Relaxed surfaces of Bi4Dy2Mg2NiCu (R3m)

Miller indices refer to the conventional cell with roughly a = 4.3 Å, c = 43.2 Å. A slab's termination, or an adsorbate's site, needn't be the most stable one. Unless it was free, the lattice is the bulk crystal's, which may come from another functional.

A (01-15) slab (12 Bi, 3 Cu, 6 Dy, 6 Mg and 3 Ni atoms), relaxed in r2SCAN+rVV10 with the first 10 atoms held:
30
Lattice="4.4173 0 0 2.2086 15.882 0 0 0 25.374" pbc="T T F"
Mg 2.209 13.445 11.174
Bi 4.417 11.272 11.614
Mg 2.209 8.848 11.943
Bi 4.417 6.888 12.477
Ni 4.417 13.716 12.685
Dy 2.209 4.729 12.923
Bi 4.417 2.547 13.358
Cu 4.417 9.37 13.564
Dy 2.209 0.41 13.814
Bi 2.209 13.997 14.2
Bi 2.209 12.746 8.008
Mg 4.417 14.567 8.06
Mg 4.417 10.496 8.614
Bi 2.209 8.488 8.762
Ni 2.209 15.13 9.339
Dy 4.417 6.368 9.507
Bi 2.209 4.143 9.695
Cu 2.209 10.885 10.118
Dy 4.417 2.04 10.312
Bi 4.417 15.655 10.738
Mg 4.417 11.908 14.663
Bi 2.209 9.8 15.168
Mg 4.417 7.071 15.307
Bi 2.209 5.219 16.23
Ni 2.209 12.231 16.19
Dy 4.417 3.043 16.344
Cu 2.209 7.732 16.6
Bi 2.209 1.005 16.99
Dy 2.209 14.757 17.249
Bi 4.417 12.471 17.605

A (01-15) slab (12 Bi, 3 Cu, 6 Dy, 6 Mg and 3 Ni atoms), relaxed in r2SCAN+rVV10 with the first 13 atoms held:
30
Lattice="4.4173 0 0 2.2086 15.882 0 0 0 26.5927" pbc="T T F"
Mg 4.417 7.312 11.174
Bi 2.209 5.353 11.707
Ni 2.209 12.18 11.915
Dy 4.417 3.194 12.153
Bi 2.209 1.012 12.589
Cu 2.209 7.834 12.795
Dy 2.209 14.757 13.045
Bi 4.417 12.462 13.431
Mg 2.209 10.374 13.908
Bi 4.417 8.201 14.348
Mg 2.209 5.776 14.677
Bi 4.417 3.817 15.211
Ni 4.417 10.645 15.419
Bi 4.417 6.767 7.932
Mg 2.209 8.447 8.199
Dy 2.209 4.644 8.79
Bi 4.417 2.466 8.94
Cu 4.417 9.235 9.406
Dy 2.209 0.352 9.654
Bi 2.209 14.023 9.888
Mg 4.417 12.103 10.411
Bi 2.209 9.826 10.802
Dy 2.209 1.627 15.547
Bi 2.209 15.401 16.214
Cu 4.417 6.266 16.29
Dy 4.417 13.242 16.434
Bi 2.209 10.98 16.97
Mg 4.417 8.763 17.279
Bi 2.209 6.62 17.847
Ni 2.209 9.002 18.547

A (01-18) slab (16 Bi, 4 Cu, 8 Dy, 8 Mg and 4 Ni atoms), relaxed in r2SCAN+rVV10 with the first 18 atoms held:
40
Lattice="4.4173 0 0 0 17.7666 0 0 0 27.8734" pbc="T T F"
Mg 2.209 10.929 12.247
Bi 0 17.729 12.343
Dy 2.209 2.289 12.417
Bi 0 4.474 12.392
Dy 2.209 6.699 12.395
Bi 0 8.903 12.384
Bi 0 13.371 12.402
Mg 2.209 15.588 12.399
Cu 0 11.122 13.939
Ni 0 15.556 13.934
Mg 0 8.733 15.379
Dy 0 0.092 15.549
Bi 2.209 2.277 15.524
Dy 0 4.502 15.527
Bi 2.209 6.707 15.516
Bi 2.209 11.175 15.534
Mg 0 13.392 15.531
Bi 2.209 15.533 15.475
Ni 0 2.216 8.05
Bi 2.209 6.737 9.114
Bi 2.209 11.177 9.076
Bi 2.209 2.133 9.228
Bi 2.209 15.485 9.22
Dy 0 4.555 9.349
Mg 0 13.196 9.269
Dy 0 8.953 9.368
Mg 0 17.578 9.356
Cu 2.209 13.289 10.845
Ni 2.209 17.709 10.794
Cu 2.209 8.923 17.121
Ni 2.209 13.372 17.064
Mg 2.209 6.272 18.297
Dy 2.209 2.184 18.548
Mg 2.209 11.245 18.564
Dy 2.209 15.668 18.578
Bi 0 13.385 18.654
Bi 0 0.05 18.78
Bi 0 9.138 18.759
Bi 0 4.336 18.921
Cu 0 6.78 19.638

A (01-12) slab (12 Bi, 3 Cu, 6 Dy, 6 Mg and 3 Ni atoms), relaxed in r2SCAN+rVV10 with the first 14 atoms held:
30
Lattice="4.4173 0 0 0 14.7679 0 0 0 27.615" pbc="T T F"
Mg 2.209 11.167 11.438
Dy 0 4.075 11.489
Bi 2.209 1.937 12.409
Bi 0 9.39 12.421
Cu 0 12.059 12.889
Mg 0 0.022 13.368
Dy 2.209 7.398 13.367
Bi 0 5.382 14.308
Bi 2.209 12.783 14.311
Ni 2.209 0.643 14.771
Mg 0 10.506 15.206
Dy 2.209 3.414 15.257
Bi 0 1.276 16.177
Bi 2.209 8.729 16.189
Mg 0 11.571 8.269
Bi 2.209 9.894 8.403
Cu 2.209 12.622 9.249
Mg 2.209 0.847 9.711
Dy 0 8.027 9.747
Bi 2.209 5.968 10.359
Bi 0 13.596 10.401
Ni 0 1.338 11.061
Cu 2.209 11.374 16.659
Dy 0 6.71 17.034
Mg 2.209 14.041 17.12
Bi 0 12.135 18.047
Bi 2.209 4.826 18.157
Ni 0 14.742 18.46
Dy 0 2.823 18.924
Bi 2.209 0.687 19.737

A (0 1 -1 11) slab (16 Bi, 4 Cu, 8 Dy, 8 Mg and 4 Ni atoms), relaxed in r2SCAN+rVV10 with the first 16 atoms held:
40
Lattice="4.4173 0 0 2.2086 20.2073 0 0 0 26.7248" pbc="T T F"
Bi 2.209 14.895 11.325
Mg 4.417 17.085 11.666
Bi 2.209 19.209 11.943
Dy 2.209 1.288 12.376
Cu 2.209 12.434 12.495
Bi 4.417 3.45 12.69
Dy 2.209 5.648 13.038
Ni 2.209 16.815 13.177
Bi 4.417 7.828 13.368
Mg 2.209 9.851 13.547
Bi 4.417 12.239 14.079
Mg 2.209 14.43 14.42
Bi 4.417 16.553 14.697
Dy 2.209 18.84 15.13
Cu 4.417 9.778 15.249
Bi 2.209 0.795 15.444
Ni 4.417 1.899 8.067
Bi 4.417 17.434 8.569
Mg 2.209 19.469 8.95
Bi 2.209 1.618 9.214
Dy 4.417 4.002 9.694
Bi 2.209 6.199 9.82
Cu 4.417 15.185 9.919
Dy 4.417 8.354 10.397
Bi 2.209 10.581 10.449
Ni 4.417 19.419 10.4
Mg 4.417 12.519 10.896
Dy 4.417 2.918 15.861
Ni 4.417 14.18 15.927
Bi 2.209 5.171 16.159
Mg 4.417 7.301 16.182
Bi 2.209 9.698 16.99
Mg 4.417 11.85 17.078
Bi 2.209 13.912 17.509
Cu 2.209 7.247 17.659
Dy 4.417 16.181 17.788
Bi 2.209 18.28 18.317
Dy 2.209 0.216 18.417
Mg 2.209 3.92 18.685
Bi 4.417 2.309 19.182
